Relaxed point defects in Cd2ZnTe2Se (Cmc21)

Each is one defect in a periodic cell, named by the atoms that it adds and removes. Nearby atoms may have rearranged, and its site needn't be the most stable one. Unless it was free, the lattice is the bulk crystal's, which may come from another functional.

As in place of one Cd atom (AsCd15Se8Te16Zn8, charge -1), loosely relaxed in r2SCAN:
48
Lattice="0 -7.6351 7.1929 0 -7.6351 -7.1929 13.3717 0 0" pbc="T T T"
Cd 2.08 -9.046 -3.828
Zn 6.678 -8.754 -3.738
Zn 13.286 -4.967 -3.729
Cd 4.518 -5.203 -3.647
Cd 8.755 -5.182 -3.586
Cd 11.241 -8.989 -3.527
Te 2.039 -6.325 -2.889
Te 4.559 -10.055 -2.803
Te 8.746 -10.102 -2.767
Se 0.047 -10.372 -2.7
Te 11.209 -6.289 -2.732
Se 6.637 -6.538 -2.648
Zn 1.018 -10.91 -0.504
As 2.013 -13.119 -0.186
Zn 6.681 -6.529 -0.157
Zn 6.676 -14.214 -0.145
Cd 2.042 -6.311 -0.065
Zn 0.07 -2.817 -0.119
Cd 8.768 -2.446 0.024
Cd 11.211 -14.049 0.051
Cd 8.926 -10.076 0.091
Cd 4.668 -9.97 0.054
Cd 11.148 -6.412 0.116
Cd 4.504 -2.549 0.053
Te 2.072 -1.341 0.606
Te 4.64 -12.733 0.699
Te 11.433 -9.074 0.72
Te 8.724 -12.847 0.781
Te 4.556 -5.27 0.791
Te 8.717 -5.151 0.807
Te 11.295 -1.476 0.83
Te 2.149 -8.986 0.877
Se 6.792 -8.707 0.981
Se 13.31 -5.022 0.952
Se 6.631 -1.134 0.964
Se 12.988 -12.417 1.064
Zn 0.002 -4.929 3.412
Cd 11.257 -8.982 3.49
Zn 6.69 -8.75 3.458
Cd 8.788 -5.185 3.639
Cd 4.592 -5.135 3.623
Cd 2.072 -9.088 3.754
Te 4.623 -10.134 4.387
Te 8.779 -10.084 4.385
Te 2.097 -6.288 4.395
Te 11.283 -6.287 4.402
Se 13.3 -10.399 4.586
Se 6.666 -6.551 4.565

As in place of one Cd atom (AsCd15Se8Te16Zn8, charge -3), loosely relaxed in r2SCAN:
48
Lattice="0 -7.6351 7.1929 0 -7.6351 -7.1929 13.3717 0 0" pbc="T T T"
Zn 0.837 -4.527 -4.212
Cd 2.137 -9.052 -3.757
Zn 6.69 -8.787 -3.755
Cd 4.6 -5.252 -3.634
Cd 8.91 -5.284 -3.627
Cd 11.302 -8.913 -3.481
Te 11.42 -6.206 -2.86
Te 4.617 -10.123 -2.8
Te 8.792 -10.124 -2.822
Se 0.065 -10.402 -2.7
Te 2.162 -6.367 -2.74
Se 6.737 -6.571 -2.649
Zn 0.609 -10.909 -0.345
Zn 6.687 -6.545 -0.163
Zn 6.527 -14.136 -0.133
Cd 11.123 -14.107 -0.106
Cd 11.156 -6.226 -0.082
Zn 0.173 -2.738 -0.15
Cd 2.111 -6.225 0.04
Cd 4.493 -2.493 0.025
Cd 8.773 -2.407 -0.038
Cd 4.538 -10.085 0.079
Cd 8.865 -10.079 0.057
Te 11.31 -8.869 0.622
Te 8.622 -12.843 0.733
Te 2.118 -1.232 0.659
As 1.558 -12.792 0.785
Te 4.457 -12.814 0.753
Te 2.064 -8.903 0.767
Te 4.632 -5.193 0.802
Te 8.702 -5.113 0.773
Te 11.311 -1.481 0.81
Se 13.335 -4.928 0.925
Se 6.643 -1.107 0.939
Se 6.7 -8.741 0.954
Se 12.296 -12.167 1.095
Cd 11.352 -9.072 3.4
Zn 0.14 -4.977 3.399
Zn 6.696 -8.786 3.454
Cd 2.139 -8.861 3.596
Cd 4.499 -5.245 3.637
Cd 8.8 -5.227 3.608
Te 8.828 -10.129 4.317
Te 11.308 -6.345 4.277
Te 4.615 -10.144 4.364
Se 0.09 -10.358 4.51
Se 6.674 -6.573 4.55
Te 2.096 -6.269 4.56

As in place of one Cd atom (AsCd15Se8Te16Zn8, charge -2, atomic moments summing to 0.5 μB), loosely relaxed in r2SCAN:
48
Lattice="0 -7.6351 7.1929 0 -7.6351 -7.1929 13.3717 0 0" pbc="T T T"
Cd 2.122 -9.043 -3.828
Zn 6.682 -8.778 -3.763
Cd 4.559 -5.198 -3.751
Zn 13.235 -4.953 -3.678
Cd 8.761 -5.223 -3.596
Cd 11.277 -9.022 -3.512
Te 2.046 -6.294 -2.956
Te 4.589 -10.113 -2.842
Te 8.762 -10.121 -2.773
Se 0.082 -10.409 -2.739
Se 6.634 -6.563 -2.657
Te 11.194 -6.326 -2.687
Zn 0.988 -10.874 -0.506
Zn 6.69 -14.177 -0.165
Zn 6.673 -6.539 -0.166
Cd 2.082 -6.252 -0.145
Zn 0.134 -2.777 -0.112
Cd 11.196 -14.089 0.038
Cd 4.657 -10.08 0.03
Cd 4.526 -2.525 0.007
Cd 8.777 -2.449 0.009
Cd 8.925 -10.066 0.093
Cd 11.173 -6.345 0.159
As 1.694 -12.953 0.391
Te 4.632 -12.818 0.643
Te 2.12 -1.284 0.603
Te 11.414 -9.012 0.737
Te 8.745 -12.841 0.773
Te 2.173 -8.914 0.763
Te 4.58 -5.236 0.766
Te 8.707 -5.149 0.81
Te 11.309 -1.499 0.839
Se 13.361 -4.989 0.94
Se 6.66 -1.125 0.939
Se 6.762 -8.729 0.958
Se 12.703 -12.301 1.18
Zn 6.688 -8.772 3.447
Zn 0.146 -5.018 3.421
Cd 11.288 -8.999 3.519
Cd 2.083 -9.008 3.608
Cd 4.492 -5.245 3.612
Cd 8.805 -5.214 3.644
Te 4.612 -10.148 4.344
Te 8.79 -10.116 4.366
Te 11.314 -6.292 4.391
Se 6.679 -6.567 4.533
Te 2.106 -6.369 4.515
Se 13.351 -10.379 4.592

As in place of one Cd atom (AsCd15Se8Te16Zn8, charge +2, atomic moments summing to 0.7 μB), relaxed in r2SCAN:
48
Lattice="0 -7.6351 7.1929 0 -7.6351 -7.1929 13.3717 0 0" pbc="T T T"
Zn 13.312 -4.922 -3.76
Zn 6.687 -8.74 -3.743
Cd 11.251 -8.971 -3.562
Cd 2.087 -8.938 -3.602
Cd 4.543 -5.223 -3.591
Cd 8.743 -5.165 -3.571
Te 4.561 -10.064 -2.853
Te 8.763 -10.091 -2.842
Te 2.04 -6.245 -2.85
Te 11.248 -6.25 -2.82
Se 0.017 -10.317 -2.651
Se 6.646 -6.543 -2.652
Zn 6.753 -14.298 -0.242
Zn 0.005 -10.304 -0.178
Zn 6.67 -6.564 -0.169
Zn 13.297 -2.719 -0.173
Cd 4.706 -2.536 -0.068
As 2.106 -13.943 0.016
Cd 11.167 -13.945 -0.01
Cd 4.528 -10.075 -0.034
Cd 8.772 -10.086 -0.031
Cd 2.075 -6.293 -0.021
Cd 11.32 -6.268 0.019
Cd 8.802 -2.517 -0.016
Te 4.553 -12.932 0.686
Te 8.771 -5.236 0.743
Te 2.14 -1.304 0.679
Te 8.665 -12.8 0.781
Te 2.07 -8.996 0.824
Te 11.276 -9.015 0.77
Te 4.559 -5.211 0.804
Te 11.271 -1.369 0.799
Se 13.305 -12.538 0.918
Se 6.642 -8.771 0.916
Se 0.052 -4.879 1.018
Se 6.706 -1.144 0.958
Zn 6.694 -8.762 3.385
Zn 13.317 -4.884 3.509
Cd 2.092 -9.087 3.648
Cd 11.246 -8.982 3.594
Cd 8.783 -5.159 3.557
Cd 4.665 -5.135 3.628
Te 4.616 -10.126 4.316
Te 8.762 -10.081 4.354
Te 11.268 -6.262 4.372
Se 6.707 -6.574 4.506
Te 2.131 -6.297 4.525
Se 13.331 -10.36 4.553

As in place of one Cd atom (AsCd15Se8Te16Zn8, charge +2, atomic moments summing to 0.6 μB), loosely relaxed in HSE06:
48
Lattice="0 -7.6351 7.1929 0 -7.6351 -7.1929 13.3717 0 0" pbc="T T T"
Zn 6.687 -8.774 -3.772
Zn 13.337 -4.965 -3.774
Cd 2.096 -8.953 -3.591
Cd 11.239 -8.982 -3.562
Cd 4.54 -5.23 -3.571
Cd 8.75 -5.18 -3.564
Te 4.553 -10.085 -2.842
Te 8.765 -10.107 -2.836
Te 2.055 -6.27 -2.833
Te 11.255 -6.265 -2.817
Se 0.016 -10.312 -2.665
Se 6.644 -6.555 -2.671
Zn 6.733 -14.254 -0.258
Zn 0.009 -10.284 -0.195
Zn 6.666 -6.516 -0.179
Zn 13.303 -2.668 -0.19
Cd 4.714 -2.526 -0.065
As 2.107 -13.937 0.018
Cd 11.148 -13.947 -0.006
Cd 4.516 -10.05 -0.027
Cd 8.771 -10.076 -0.022
Cd 2.079 -6.277 -0.008
Cd 11.316 -6.266 0.027
Cd 8.806 -2.506 -0.008
Te 4.496 -12.917 0.694
Te 8.785 -5.217 0.749
Te 2.164 -1.25 0.679
Te 8.672 -12.792 0.787
Te 2.07 -8.974 0.835
Te 11.275 -9.019 0.776
Te 4.543 -5.187 0.817
Te 11.259 -1.359 0.805
Se 13.336 -12.566 0.887
Se 6.637 -8.757 0.911
Se 6.705 -1.128 0.931
Se 0.053 -4.86 0.997
Zn 6.694 -8.799 3.386
Zn 13.317 -4.893 3.491
Cd 11.241 -8.998 3.599
Cd 8.792 -5.17 3.566
Cd 4.667 -5.146 3.632
Cd 2.095 -9.107 3.652
Te 4.596 -10.142 4.327
Te 8.774 -10.101 4.366
Te 11.271 -6.28 4.377
Se 13.336 -10.375 4.537
Se 6.704 -6.577 4.49
Te 2.133 -6.32 4.554

As in place of one Cd atom (AsCd15Se8Te16Zn8, charge +1), relaxed in HSE06:
48
Lattice="0 -7.6351 7.1929 0 -7.6351 -7.1929 13.3717 0 0" pbc="T T T"
Zn 6.687 -8.781 -3.78
Zn 13.315 -4.958 -3.791
Cd 2.102 -8.972 -3.624
Cd 11.246 -8.984 -3.569
Cd 4.545 -5.232 -3.609
Cd 8.757 -5.187 -3.575
Te 4.564 -10.101 -2.843
Te 8.767 -10.109 -2.829
Te 2.05 -6.277 -2.846
Te 11.248 -6.275 -2.797
Se 0.015 -10.317 -2.664
Se 6.649 -6.559 -2.675
Zn 6.717 -14.194 -0.222
Zn 13.349 -10.284 -0.182
Zn 6.668 -6.518 -0.18
Zn 13.337 -2.681 -0.186
As 2.091 -13.939 0.047
Cd 11.166 -13.92 0.015
Cd 4.523 -10.071 -0.023
Cd 8.779 -10.08 -0.009
Cd 2.07 -6.281 -0.018
Cd 11.284 -6.245 0.036
Cd 4.699 -2.539 -0.047
Cd 8.808 -2.48 -0.007
Te 4.555 -12.883 0.695
Te 2.176 -1.347 0.683
Te 8.703 -12.788 0.79
Te 2.066 -8.981 0.817
Te 11.262 -8.972 0.77
Te 4.554 -5.213 0.803
Te 8.763 -5.189 0.76
Te 11.276 -1.359 0.796
Se 13.246 -12.511 0.917
Se 6.644 -8.759 0.909
Se 6.703 -1.112 0.924
Se 0.036 -4.882 0.997
Zn 6.694 -8.794 3.388
Zn 13.34 -4.907 3.498
Cd 2.102 -9.081 3.639
Cd 11.255 -8.999 3.59
Cd 4.643 -5.174 3.624
Cd 8.796 -5.179 3.579
Te 4.605 -10.147 4.332
Te 8.777 -10.102 4.363
Te 11.273 -6.285 4.384
Se 13.347 -10.373 4.536
Se 6.704 -6.575 4.505
Te 2.136 -6.322 4.516

As in place of one Cd atom (AsCd15Se8Te16Zn8, atomic moments summing to 0.5 μB), relaxed in HSE06:
48
Lattice="0 -7.6351 7.1929 0 -7.6351 -7.1929 13.3717 0 0" pbc="T T T"
Zn 6.684 -8.792 -3.782
Zn 13.349 -4.967 -3.757
Cd 2.081 -9.024 -3.705
Cd 11.262 -9.031 -3.567
Cd 4.557 -5.226 -3.596
Cd 8.793 -5.215 -3.575
Te 4.567 -10.092 -2.829
Te 8.769 -10.132 -2.816
Te 2.077 -6.317 -2.838
Te 11.272 -6.315 -2.787
Se 6.676 -6.568 -2.668
Se 0.014 -10.37 -2.649
Zn 6.739 -14.217 -0.186
Zn 13.355 -10.321 -0.162
Zn 6.686 -6.508 -0.179
As 2.153 -13.351 -0.137
Zn 0.056 -2.726 -0.121
Cd 11.217 -14.011 0.04
Cd 4.591 -10.07 -0.004
Cd 8.796 -10.117 0.011
Cd 2.097 -6.324 -0.004
Cd 11.271 -6.281 0.041
Cd 4.499 -2.487 0.033
Cd 8.775 -2.491 0.004
Te 4.696 -12.802 0.74
Te 2.079 -1.251 0.691
Te 8.767 -12.836 0.789
Te 2.095 -9.031 0.823
Te 11.266 -8.991 0.795
Te 4.576 -5.215 0.785
Te 8.78 -5.197 0.783
Te 11.271 -1.439 0.804
Se 6.698 -8.737 0.926
Se 6.662 -1.151 0.925
Se 13.195 -12.515 0.963
Se 0.022 -4.96 0.977
Zn 6.693 -8.795 3.406
Zn 0.013 -4.955 3.463
Cd 11.286 -9.031 3.617
Cd 4.65 -5.164 3.605
Cd 8.824 -5.213 3.609
Cd 2.12 -9.081 3.66
Te 4.619 -10.149 4.378
Te 8.785 -10.125 4.367
Te 2.158 -6.31 4.417
Te 11.303 -6.315 4.401
Se 6.712 -6.578 4.53
Se -0.001 -10.397 4.571

As in place of one Cd atom (AsCd15Se8Te16Zn8, charge -1), relaxed in HSE06:
48
Lattice="0 -7.6351 7.1929 0 -7.6351 -7.1929 13.3717 0 0" pbc="T T T"
Cd 2.09 -9.057 -3.826
Zn 6.676 -8.789 -3.774
Zn 13.316 -4.973 -3.749
Cd 4.518 -5.212 -3.649
Cd 8.772 -5.196 -3.579
Cd 11.237 -8.996 -3.499
Te 2.056 -6.344 -2.881
Te 4.555 -10.071 -2.799
Te 8.752 -10.118 -2.763
Se 0.051 -10.383 -2.708
Se 6.643 -6.546 -2.677
Te 11.224 -6.296 -2.728
Se 13.31 -2.762 -2.586
Zn 0.959 -10.904 -0.476
Zn 6.675 -14.167 -0.172
As 2.014 -13.122 -0.165
Zn 6.678 -6.483 -0.187
Cd 2.05 -6.311 -0.058
Zn 0.052 -2.791 -0.078
Cd 4.669 -9.958 0.049
Cd 8.77 -2.433 0.019
Cd 11.186 -14.043 0.057
Cd 8.933 -10.06 0.09
Cd 11.147 -6.403 0.122
Cd 4.499 -2.533 0.051
Te 2.078 -1.312 0.608
Te 4.626 -12.709 0.687
Te 11.44 -9.074 0.734
Te 8.719 -12.819 0.787
Te 4.547 -5.252 0.794
Te 8.726 -5.138 0.808
Te 2.155 -8.986 0.884
Se 6.791 -8.689 0.949
Se 13.314 -5.032 0.949
Te 11.278 -1.458 0.857
Se 6.63 -1.118 0.935
Se 12.962 -12.426 1.059
Zn 6.691 -8.782 3.42
Zn 0.001 -4.963 3.41
Cd 11.258 -9.004 3.504
Cd 8.798 -5.197 3.639
Cd 4.594 -5.147 3.622
Cd 2.079 -9.093 3.758
Te 4.618 -10.148 4.388
Te 8.782 -10.103 4.385
Te 2.107 -6.287 4.438
Te 11.279 -6.311 4.413
Se 6.671 -6.558 4.536

As in place of one Cd atom (AsCd15Se8Te16Zn8, charge -2, atomic moments summing to 0.5 μB), relaxed in HSE06:
48
Lattice="0 -7.6351 7.1929 0 -7.6351 -7.1929 13.3717 0 0" pbc="T T T"
Cd 2.135 -9.054 -3.824
Zn 6.679 -8.814 -3.78
Cd 4.558 -5.204 -3.747
Zn 13.244 -4.977 -3.705
Cd 8.767 -5.227 -3.594
Cd 11.266 -9.031 -3.503
Te 2.055 -6.314 -2.953
Se 0.08 -10.407 -2.763
Te 4.579 -10.136 -2.829
Te 8.771 -10.133 -2.765
Se 6.641 -6.572 -2.682
Te 11.192 -6.339 -2.681
Zn 0.989 -10.874 -0.537
Zn 6.677 -14.131 -0.184
Zn 6.678 -6.508 -0.19
Cd 2.088 -6.254 -0.121
Zn 0.13 -2.741 -0.114
Cd 11.192 -14.093 0.041
Cd 4.663 -10.078 0.032
Cd 4.521 -2.501 0.014
Cd 8.783 -2.439 0.012
Cd 8.928 -10.061 0.094
Cd 11.163 -6.343 0.167
As 1.682 -12.946 0.433
Te 2.124 -1.24 0.607
Te 4.602 -12.801 0.652
Te 11.418 -9.025 0.75
Te 8.755 -12.829 0.773
Te 2.187 -8.93 0.767
Te 4.586 -5.216 0.775
Te 8.709 -5.134 0.82
Te 11.298 -1.487 0.85
Se 6.765 -8.72 0.934
Se 13.351 -4.984 0.92
Se 6.666 -1.107 0.923
Se 12.696 -12.3 1.161
Zn 6.689 -8.799 3.418
Zn 0.149 -5.033 3.401
Cd 11.284 -9.009 3.534
Cd 2.092 -9.012 3.616
Cd 4.482 -5.256 3.629
Cd 8.815 -5.221 3.655
Te 4.605 -10.158 4.353
Te 8.796 -10.126 4.376
Te 11.316 -6.304 4.405
Se 6.682 -6.574 4.513
Se 13.357 -10.383 4.586
Te 2.092 -6.366 4.553

As in place of one Cd atom (AsCd15Se8Te16Zn8, charge -3), relaxed in HSE06:
48
Lattice="0 -7.6351 7.1929 0 -7.6351 -7.1929 13.3717 0 0" pbc="T T T"
Zn 0.867 -4.532 -4.228
Zn 6.687 -8.814 -3.775
Cd 2.142 -9.059 -3.748
Cd 4.596 -5.256 -3.628
Cd 8.909 -5.284 -3.619
Cd 11.286 -8.92 -3.462
Te 11.413 -6.213 -2.851
Te 4.607 -10.137 -2.789
Te 8.794 -10.141 -2.808
Se 0.06 -10.407 -2.717
Se 6.734 -6.576 -2.669
Te 2.165 -6.375 -2.741
Zn 0.613 -10.907 -0.364
Zn 6.528 -14.109 -0.171
Zn 6.683 -6.508 -0.185
Zn 0.183 -2.697 -0.166
Cd 11.131 -14.099 -0.086
Cd 11.152 -6.231 -0.064
Cd 4.489 -2.477 0.027
Cd 8.779 -2.401 -0.028
Cd 4.536 -10.08 0.083
Cd 8.872 -10.076 0.063
Cd 2.109 -6.22 0.051
Te 11.315 -8.888 0.647
Te 8.636 -12.832 0.74
Te 2.129 -1.191 0.669
As 1.557 -12.808 0.758
Te 4.447 -12.802 0.756
Te 2.071 -8.906 0.772
Te 4.622 -5.175 0.81
Te 8.708 -5.102 0.783
Te 11.308 -1.47 0.826
Se 6.699 -8.732 0.927
Se 13.33 -4.916 0.91
Se 6.644 -1.098 0.923
Se 12.307 -12.166 1.11
Cd 11.341 -9.085 3.419
Zn 6.695 -8.812 3.417
Zn 0.124 -5.006 3.39
Cd 2.149 -8.871 3.601
Cd 4.487 -5.246 3.643
Cd 8.809 -5.234 3.619
Te 8.828 -10.14 4.33
Te 11.3 -6.365 4.299
Te 4.611 -10.151 4.37
Se 0.093 -10.353 4.5
Se 6.67 -6.579 4.518
Te 2.092 -6.279 4.574
